Relaxed structures: C2/c ZnSiO3(010) on I-42d CuAlS2(101)

2 cells of ZnSiO3(010) on 3 of CuAlS2(101), with [001] along [010]; the film is strained by +1.4% and −4.7% in the plane and +3.3% along its normal. The learned potential PET-MAD placed the film on the substrate, for up to three pairs of terminations. DFT then relaxed up to 6 Å on each side of the interface, with the rest of the substrate held and the rest of the film rigid, and the same atoms of each slab alone.

The interface (24 Al, 24 Cu, 96 O, 48 S, 32 Si and 32 Zn atoms), relaxed in r2SCAN+rVV10:
256
Lattice="5.2772 0 0 -2.6386 17.5555 0 0 0 51.2" pbc="T T F"
S 3.625 3.98 6.838
S 0.986 9.832 6.838
S -1.652 15.684 6.838
Cu -0.097 2.683 7.447
Cu 2.542 8.535 7.447
Cu -0.097 14.387 7.447
Cu -0.326 5.254 8.076
Cu 2.312 11.106 8.076
Cu -0.326 16.958 8.076
S 1.429 1.525 8.376
S 4.068 7.377 8.376
S 1.43 13.229 8.376
Al 2.724 3.387 8.78
Al 0.085 9.239 8.78
Al 2.724 15.091 8.78
S 1.389 5.112 9.494
S -1.249 10.964 9.494
S 1.389 16.816 9.494
Al -0.009 1.062 10.075
Al 2.629 6.914 10.075
Al -0.009 12.766 10.075
S 3.947 2.801 10.633
S 1.308 8.653 10.633
S -1.331 14.505 10.633
Cu -0.001 4.571 11.237
Cu 2.637 10.423 11.237
Cu -0.001 16.274 11.237
S 1.285 0.474 11.831
S 3.923 6.326 11.831
S 1.285 12.177 11.831
Cu 2.639 2.234 12.42
Cu 0 8.086 12.42
Cu 2.639 13.938 12.42
S 1.319 4.01 13.04
S -1.319 9.862 13.04
S 1.319 15.714 13.04
Al 2.639 5.755 13.598
Al 0 11.607 13.598
Al 2.639 17.459 13.598
S 3.993 1.663 14.187
S 1.354 7.515 14.187
S -1.284 13.367 14.187
Al 0 3.424 14.775
Al 2.639 9.276 14.775
Al 0 15.128 14.775
S 3.958 5.169 15.333
S 1.319 11.02 15.333
S -1.319 16.872 15.333
Cu 2.639 1.093 15.953
Cu 0 6.945 15.953
Cu 2.639 12.797 15.953
S 1.284 2.853 16.542
S 3.923 8.705 16.542
S 1.284 14.557 16.542
Cu 2.639 4.614 17.131
Cu 0 10.466 17.131
Cu 2.639 16.317 17.131
S 3.958 0.538 17.75
S 1.319 6.39 17.75
S -1.319 12.242 17.75
Al 0 2.283 18.308
Al 2.639 8.134 18.308
Al 0 13.986 18.308
S 3.993 4.043 18.897
S 1.354 9.895 18.897
S -1.284 15.747 18.897
Al 2.608 11.681 19.442
Al 0.014 5.801 19.507
Al 0.016 17.501 19.527
S 1.306 1.697 20.048
S 3.913 7.498 20.079
S 1.306 13.409 20.063
Cu 2.581 3.497 20.633
Cu -0.034 9.265 20.596
Cu 2.613 15.206 20.642
S -1.313 11.088 21.12
S 1.289 5.282 21.319
S 1.295 16.939 21.317
Cu -0.068 12.867 21.835
Cu -0.008 1.17 21.888
Cu 2.739 6.975 22.036
S 3.945 3.019 22.426
S 1.28 8.732 22.379
S -1.354 14.643 22.425
Al 2.633 10.482 22.786
Al -0.109 4.818 23.038
Al 0.046 16.291 23.135
S 1.516 0.654 23.531
S 1.316 12.145 23.562
S 4.037 6.549 23.919
Al 2.582 2.52 24.13
Al -0.007 8.432 24.208
Al 2.746 13.846 24.177
S -1.463 10.07 24.603
S 1.036 4.032 24.823
S 1.249 15.423 24.834
O -1.458 13 25.235
Zn 0.078 2.05 25.406
Zn 1.648 10.845 25.529
O 1.019 8.889 25.611
O 3.382 2.538 25.698
O 0.158 0.402 26.109
Si -1.088 12.552 26.725
O 0.396 11.736 26.989
Si 3.284 3.22 27.192
O 3.246 4.828 27.192
O 1.084 6.795 27.221
Si 1.073 8.387 27.169
Zn 0.659 14.977 27.216
Zn -0.465 5.792 27.276
O 2.901 11.654 27.288
Si 2.319 17.42 27.51
O -0.865 13.857 27.582
O 2.322 15.823 27.606
O 4.694 2.728 27.84
O 2.42 8.977 27.834
O 3.436 0.397 27.886
O -0.209 9.05 27.918
O 2.021 2.741 28.079
Si 1.567 12.016 28.241
O 1.648 13.56 28.642
O 0.756 0.378 28.654
Si 3.726 8.598 28.72
Si 0.638 3.175 28.811
O 0.558 4.801 28.844
O 3.786 6.974 28.82
Zn 2.19 5.855 28.878
O -0.268 15.868 28.945
Si -0.347 17.476 28.948
Zn -1.947 14.742 29.002
O 1.451 11.094 29.535
Zn 0.759 14.653 30.14
Zn -0.468 5.88 30.248
O 3.769 9.318 30.165
O 0.437 2.63 30.302
O 2.647 0.505 30.398
O 3.257 4.843 30.478
O 1.036 6.984 30.472
Zn 0.127 10.261 30.522
O -0.744 13.577 30.477
O 2.314 15.65 30.533
Zn 4.186 1.547 30.603
Zn 1.483 1.508 31.701
Zn 2.803 10.286 31.701
O 5.162 0.432 31.943
O 3.085 2.582 31.942
Si 3.003 4.203 31.94
Si 1.281 7.589 31.942
O 1.204 9.21 31.943
O -0.873 11.36 31.942
Si -0.955 12.981 31.94
Si 2.6 16.367 31.942
O 1.541 4.67 32.48
O 2.742 7.121 32.483
O 2.86 13.448 32.48
O -1.216 15.899 32.483
O 4.179 4.67 32.969
O 0.103 7.119 32.966
O 0.221 13.448 32.969
O 1.422 15.897 32.966
O 2.522 0.433 33.507
O 0.446 2.582 33.506
Si 0.364 4.203 33.508
Si 3.92 7.59 33.508
O 3.841 9.211 33.507
O 1.765 11.36 33.506
Si 1.684 12.981 33.508
Si -0.038 16.368 33.508
Zn 4.121 1.509 33.745
Zn 0.163 10.287 33.745
Zn 1.483 1.509 34.873
Zn 2.802 10.287 34.873
O 0.613 4.835 34.968
O 3.673 6.96 34.97
O 1.932 13.612 34.968
O -0.285 15.738 34.97
O -0.046 0.443 35.184
O 3.014 2.572 35.185
O 1.274 9.22 35.184
O -0.944 11.35 35.185
Zn 2.144 5.896 35.281
Zn -1.814 14.673 35.281
Zn -0.496 5.897 36.407
Zn 0.824 14.675 36.407
Si 3.26 3.2 36.648
O 3.183 4.821 36.649
O 1.106 6.971 36.648
Si 1.024 8.592 36.646
Si -0.698 11.978 36.648
O -0.775 13.599 36.649
O 2.425 15.749 36.648
Si 2.344 17.37 36.646
O 3.52 0.281 37.185
O 4.721 2.732 37.189
O -0.438 9.059 37.185
O 0.763 11.51 37.189
O 0.881 0.282 37.675
O 2.082 2.73 37.672
O 2.2 9.059 37.675
O 3.401 11.508 37.672
Si 0.622 3.201 38.213
O 0.543 4.822 38.212
O 3.744 6.971 38.212
Si 3.663 8.592 38.213
Si 1.941 11.979 38.213
O 1.862 13.6 38.212
O -0.214 15.748 38.212
Si -0.295 17.369 38.213
Zn 2.142 5.898 38.451
Zn -1.816 14.676 38.451
Zn -0.496 5.897 39.572
Zn 0.823 14.675 39.572
O 2.591 0.447 39.668
O 0.375 2.569 39.669
O -1.367 9.225 39.668
O 1.694 11.347 39.669
Zn 4.123 1.507 39.851
O 3.26 4.866 39.913
O 1.027 6.926 39.915
Zn 0.165 10.284 39.851
O -0.698 13.644 39.913
O 2.346 15.703 39.915
O 5.147 0.416 41.277
Zn 1.483 1.507 41.275
O 3.097 2.597 41.278
O 1.189 9.194 41.277
Zn 2.803 10.284 41.275
O -0.861 11.375 41.278
Si 3.011 4.22 41.361
Si 1.278 7.572 41.362
Si -0.947 12.997 41.361
Si 2.597 16.349 41.362
O 1.52 4.629 41.869
O 2.769 7.164 41.868
O 2.84 13.407 41.869
O -1.189 15.942 41.868
O 4.157 4.645 42.454
O 0.132 7.147 42.459
O 0.199 13.423 42.454
O 1.452 15.925 42.459
Zn 4.122 1.506 42.756
Zn 0.164 10.284 42.756
O 2.585 0.495 42.918
O 0.382 2.519 42.913
Si 0.375 4.133 42.949
Si 3.913 7.657 42.95
O -1.373 9.272 42.918
O 1.702 11.296 42.913
Si 1.694 12.911 42.949
Si -0.045 16.435 42.95
Zn 2.141 5.895 44.345
Zn -1.817 14.673 44.345
O 0.774 4.761 44.372
O 3.508 7.026 44.37
O 2.094 13.538 44.372
O -0.45 15.804 44.37

The strained slab of C2/c ZnSiO3(010) alone (96 O, 32 Si and 32 Zn atoms), relaxed in r2SCAN+rVV10:
160
Lattice="5.2772 0 0 -2.6386 17.5555 0 0 0 32" pbc="T T F"
O 0.106 0.392 6.699
Zn 1.473 1.523 6.719
O 2.841 2.652 6.701
O 1.426 9.17 6.699
Zn 2.792 10.3 6.719
O -1.117 11.429 6.701
Si 3.246 3.283 8.122
Si 1.024 8.539 8.121
Si -0.712 12.06 8.122
Si 2.343 17.317 8.121
O 3.237 4.897 8.155
O 1.033 6.925 8.154
O -0.721 13.675 8.155
O 2.352 15.703 8.154
Zn -0.504 5.911 8.315
Zn 0.815 14.688 8.315
O 3.489 0.275 8.62
O 4.741 2.771 8.616
O -0.469 9.052 8.62
O 0.783 11.549 8.616
O 0.85 0.255 9.204
O 2.102 2.79 9.207
O 2.169 9.033 9.204
O 3.422 11.568 9.207
Si 0.609 3.197 9.712
Si 3.661 8.625 9.713
Si 1.928 11.975 9.712
Si -0.297 17.403 9.713
O 0.521 4.821 9.792
Zn 2.134 5.912 9.802
O 3.748 7.001 9.791
O 1.84 13.598 9.793
Zn -1.824 14.69 9.802
O -0.21 15.779 9.791
O 2.588 0.493 11.161
O 0.359 2.55 11.159
Zn -0.505 5.911 11.218
O -1.369 9.271 11.161
O 1.678 11.327 11.159
Zn 0.815 14.689 11.218
O 3.241 4.852 11.408
O 1.025 6.971 11.409
O -0.717 13.63 11.408
O 2.345 15.749 11.409
Zn 4.112 1.521 11.51
Zn 0.154 10.299 11.51
Zn 1.473 1.523 12.624
Zn 2.792 10.301 12.624
O 5.151 0.447 12.867
O 3.074 2.597 12.866
Si 2.993 4.218 12.863
Si 1.271 7.604 12.866
O 1.194 9.225 12.867
O -0.884 11.375 12.866
Si -0.965 12.996 12.863
Si 2.59 16.381 12.866
O 1.53 4.685 13.403
O 2.732 7.136 13.406
O 2.85 13.463 13.403
O -1.226 15.914 13.406
O 4.168 4.685 13.893
O 0.092 7.134 13.89
O 0.211 13.463 13.893
O 1.412 15.912 13.89
O 2.511 0.448 14.43
O 0.436 2.597 14.429
Si 0.354 4.218 14.431
Si 3.91 7.605 14.431
O 3.831 9.226 14.43
O 1.755 11.375 14.429
Si 1.673 12.996 14.431
Si -0.048 16.383 14.431
Zn 4.11 1.524 14.668
Zn 0.152 10.302 14.668
Zn 1.472 1.524 15.797
Zn 2.792 10.301 15.797
O 0.602 4.849 15.891
O 3.663 6.975 15.893
O 1.921 13.627 15.891
O -0.295 15.752 15.893
O -0.056 0.458 16.107
O 3.003 2.587 16.109
O 1.263 9.235 16.107
O -0.955 11.365 16.109
Zn 2.134 5.91 16.204
Zn -1.824 14.688 16.204
Zn -0.506 5.912 17.33
Zn 0.813 14.689 17.33
Si 3.249 3.215 17.572
O 3.172 4.836 17.573
O 1.095 6.986 17.572
Si 1.014 8.607 17.569
Si -0.709 11.993 17.572
O -0.785 13.614 17.573
O 2.414 15.764 17.572
Si 2.333 17.385 17.569
O 3.509 0.296 18.109
O 4.711 2.747 18.112
O -0.448 9.074 18.109
O 0.753 11.525 18.112
O 0.87 0.296 18.599
O 2.071 2.745 18.596
O 2.189 9.074 18.599
O 3.391 11.523 18.596
Si 0.612 3.216 19.137
O 0.532 4.837 19.136
O 3.734 6.986 19.135
Si 3.652 8.607 19.137
Si 1.931 11.994 19.137
O 1.852 13.615 19.136
O -0.224 15.763 19.135
Si -0.306 17.384 19.137
Zn 2.131 5.913 19.374
Zn -1.827 14.691 19.374
Zn -0.507 5.912 20.496
Zn 0.813 14.689 20.496
O 2.58 0.462 20.591
O 0.364 2.584 20.593
O -1.378 9.24 20.591
O 1.684 11.362 20.593
Zn 4.112 1.522 20.774
O 3.249 4.881 20.836
O 1.016 6.941 20.839
Zn 0.154 10.299 20.774
O -0.709 13.659 20.836
O 2.336 15.718 20.839
O 5.137 0.431 22.201
Zn 1.473 1.522 22.199
O 3.086 2.612 22.202
O 1.179 9.209 22.201
Zn 2.792 10.299 22.199
O -0.872 11.39 22.202
Si 3 4.235 22.284
Si 1.267 7.587 22.286
Si -0.958 13.012 22.284
Si 2.587 16.364 22.286
O 1.51 4.644 22.793
O 2.759 7.179 22.791
O 2.829 13.422 22.793
O -1.199 15.957 22.791
O 4.146 4.66 23.378
O 0.122 7.162 23.382
O 0.188 13.438 23.378
O 1.441 15.94 23.382
Zn 4.112 1.521 23.68
Zn 0.154 10.299 23.68
O 2.574 0.509 23.841
O 0.372 2.534 23.837
O -1.384 9.287 23.841
O 1.691 11.311 23.837
Si 0.364 4.148 23.872
Si 3.903 7.672 23.873
Si 1.683 12.926 23.872
Si -0.055 16.45 23.873
O 0.764 4.775 25.296
Zn 2.13 5.91 25.269
O 3.498 7.041 25.293
O 2.083 13.553 25.296
Zn -1.828 14.688 25.269
O -0.46 15.819 25.293

The interface (24 Al, 24 Cu, 96 O, 48 S, 32 Si and 32 Zn atoms), relaxed in r2SCAN+rVV10:
256
Lattice="5.2772 0 0 -2.6386 17.5555 0 0 0 51.2" pbc="T T F"
S 1.328 1.626 6.683
S 3.966 7.478 6.683
S 1.328 13.33 6.683
S 1.307 5.178 7.615
S -1.332 11.03 7.615
S 1.307 16.882 7.615
Al 2.225 3.203 7.841
Al -0.414 9.055 7.841
Al 2.225 14.907 7.841
Al 0.011 0.973 8.321
Al 2.65 6.825 8.321
Al 0.011 12.676 8.321
S 4.05 2.791 9.024
S 1.412 8.643 9.024
S -1.227 14.494 9.024
Cu 0.157 4.574 9.483
Cu 2.795 10.426 9.483
Cu 0.156 16.278 9.483
S 1.29 0.417 10.137
S 3.929 6.269 10.137
S 1.29 12.121 10.137
Cu 2.597 2.208 10.687
Cu -0.042 8.059 10.687
Cu 2.597 13.911 10.687
S 1.332 4.004 11.364
S -1.307 9.855 11.364
S 1.332 15.707 11.364
Al 2.639 5.755 11.911
Al 0 11.607 11.911
Al 2.639 17.459 11.911
S 3.993 1.663 12.5
S 1.354 7.515 12.5
S -1.284 13.367 12.5
Al 0 3.424 13.089
Al 2.639 9.276 13.089
Al 0 15.128 13.089
S 3.958 5.169 13.647
S 1.319 11.02 13.647
S -1.319 16.872 13.647
Cu 2.639 1.093 14.267
Cu 0 6.945 14.267
Cu 2.639 12.797 14.267
S 1.284 2.853 14.855
S 3.923 8.705 14.855
S 1.284 14.557 14.855
Cu 2.639 4.614 15.444
Cu 0 10.466 15.444
Cu 2.639 16.317 15.444
S 3.958 0.538 16.064
S 1.319 6.39 16.064
S -1.319 12.242 16.064
Al 0 2.283 16.622
Al 2.639 8.134 16.622
Al 0 13.986 16.622
S 3.993 4.043 17.21
S 1.354 9.895 17.21
S -1.284 15.747 17.21
Al 0 5.803 17.799
Al 2.639 11.655 17.799
Al 0 17.507 17.799
S 1.319 1.696 18.357
S 3.958 7.548 18.357
S 1.319 13.4 18.357
Cu 2.639 3.472 18.977
Cu 0 9.324 18.977
Cu 2.639 15.176 18.977
S 1.303 16.928 19.542
S 1.305 5.259 19.578
S -1.364 11.071 19.571
Cu -0.041 1.16 20.123
Cu 2.675 7.008 20.212
Cu -0.001 12.818 20.153
S 4.011 2.981 20.735
S -1.326 14.607 20.73
S 1.3 8.753 20.83
Al -0.021 16.356 21.275
Al 0.052 4.696 21.383
Al 2.647 10.471 21.35
S 1.444 0.635 21.774
S 1.363 12.26 21.915
S 4.056 6.478 21.984
Al 2.75 2.354 22.491
Al 2.605 14.056 22.452
Al 0.11 8.191 22.716
S 1.256 15.763 23.038
Cu 5.129 0.025 23.098
S 1.457 4.13 23.094
S -1.248 10.02 23.093
Cu 2.398 6.214 23.449
Cu -0.319 12.108 23.377
S 3.918 1.543 24.171
S -1.592 13.74 24.345
Cu 2.473 9.161 24.411
Cu 0.239 3.109 24.561
S 1.06 7.543 24.629
Cu 0.225 14.927 24.784
Zn -1.522 11.931 25.749
Zn 2.918 2.814 25.824
O 4.206 4.138 25.949
O 1.28 1.993 26.03
O 2.654 10.466 25.974
O 0.301 12.292 26.083
O 0.837 14.858 26.713
Si 0.769 13.288 27.219
O -1.66 17.143 27.325
Si 0.925 1.205 27.376
Si 4.536 4.721 27.415
Zn 0.831 7.359 27.382
Zn 2.127 16.029 27.373
O -0.733 6.324 27.479
Si 2.453 9.962 27.492
O 2.42 8.358 27.553
O 2.329 12.953 27.706
O 4.689 1.67 27.836
O 0.704 4.143 27.943
O 1.113 10.567 28.206
O -1.56 10.554 28.344
O 3.357 4.159 28.419
O 2.062 1.613 28.501
O -0.323 13.219 28.47
Si 3.576 1.211 28.935
Si -1.894 13.414 28.883
O 1.034 17.113 28.894
Si 1.89 4.607 28.964
O 1.829 6.223 29.001
O -0.167 8.43 28.997
Si -0.186 10.045 29.034
O -2.152 15.039 28.961
Zn 3.468 7.327 29.056
Zn -0.637 16.219 29.201
O 3.029 12.747 30.302
O 3.886 1.811 30.394
O 1.654 3.954 30.418
Zn 0.82 7.308 30.384
Zn 2.069 16.099 30.388
O -0.073 10.662 30.514
O -0.736 6.273 30.641
O 2.331 8.399 30.642
O 0.533 15.089 30.645
O -1.688 17.174 30.645
Zn 0.099 2.936 30.732
Zn 1.474 11.744 30.727
Zn 2.759 2.952 31.858
Zn -1.199 11.73 31.858
Si 1.237 0.256 32.099
O 1.16 1.877 32.1
O 4.36 4.027 32.099
Si 4.279 5.648 32.097
Si 2.556 9.033 32.099
O 2.479 10.654 32.1
O 0.402 12.805 32.099
Si 0.321 14.425 32.097
O 2.816 6.114 32.637
O -1.26 8.566 32.64
O -1.142 14.892 32.637
O 0.06 17.343 32.64
O 0.177 6.115 33.126
O 1.378 8.564 33.123
O 1.496 14.893 33.126
O -2.58 17.341 33.123
Si 3.876 0.257 33.665
O 3.797 1.878 33.664
O 1.721 4.026 33.663
Si 1.64 5.647 33.665
Si -0.082 9.035 33.665
O -0.161 10.655 33.664
O 3.041 12.804 33.663
Si 2.959 14.425 33.665
Zn 0.119 2.953 33.902
Zn 1.438 11.731 33.902
Zn 2.758 2.953 35.03
Zn -1.2 11.731 35.03
O 1.888 6.279 35.125
O -0.329 8.404 35.127
O -2.07 15.057 35.125
O 0.991 17.182 35.127
O 1.23 1.887 35.341
O 4.289 4.016 35.342
O 2.549 10.665 35.341
O 0.331 12.794 35.342
Zn 3.42 7.34 35.438
Zn -0.538 16.118 35.438
Zn 0.78 7.341 36.563
Zn 2.099 16.119 36.563
Si 0.98 1.259 36.803
Si 4.535 4.644 36.805
O -0.819 6.265 36.806
O 2.381 8.416 36.805
Si 2.3 10.037 36.803
Si 0.577 13.422 36.805
O 0.5 15.043 36.806
O -1.577 17.193 36.805
O 4.795 1.726 37.342
O 0.719 4.177 37.346
O 0.837 10.503 37.342
O 2.039 12.954 37.346
O 2.156 1.726 37.832
O 3.357 4.175 37.829
O 3.475 10.504 37.832
O -0.601 12.953 37.829
Si 3.619 1.258 38.37
Si 1.897 4.646 38.37
O 1.818 6.266 38.37
O -0.257 8.415 38.368
Si -0.339 10.036 38.37
Si 3.217 13.423 38.37
O -2.14 15.044 38.37
O 1.062 17.193 38.368
Zn 3.417 7.342 38.608
Zn -0.541 16.12 38.608
Zn 0.779 7.341 39.729
Zn 2.099 16.119 39.729
O 3.866 1.892 39.825
O 1.65 4.014 39.826
O -0.092 10.669 39.825
O 2.969 12.791 39.826
Zn 0.121 2.951 40.008
Zn 1.44 11.729 40.008
O -0.742 6.31 40.07
O 2.302 8.37 40.072
O 0.577 15.088 40.07
O -1.656 17.148 40.072
O 1.145 1.861 41.434
Zn 2.759 2.951 41.432
O 4.372 4.042 41.435
O 2.465 10.639 41.434
Zn -1.199 11.729 41.432
O 0.414 12.82 41.435
Si 1.234 0.239 41.519
Si 4.286 5.664 41.518
Si 2.553 9.016 41.519
Si 0.328 14.442 41.518
O 2.796 6.074 42.026
O -1.233 8.608 42.025
O -1.162 14.851 42.026
O 0.087 17.386 42.025
O 0.155 6.089 42.611
O 1.408 8.592 42.615
O 1.474 14.867 42.611
O -2.55 17.37 42.615
Zn 0.12 2.95 42.913
Zn 1.44 11.728 42.913
Si 3.869 0.324 43.107
O 3.86 1.939 43.075
O 1.658 3.963 43.07
Si 1.65 5.578 43.106
Si -0.089 9.102 43.107
O -0.098 10.717 43.075
O 2.977 12.741 43.07
Si 2.969 14.355 43.106
O 2.05 6.205 44.529
Zn 3.416 7.34 44.502
O -0.494 8.471 44.527
O -1.908 14.983 44.529
Zn -0.542 16.117 44.502
O 0.826 17.248 44.527
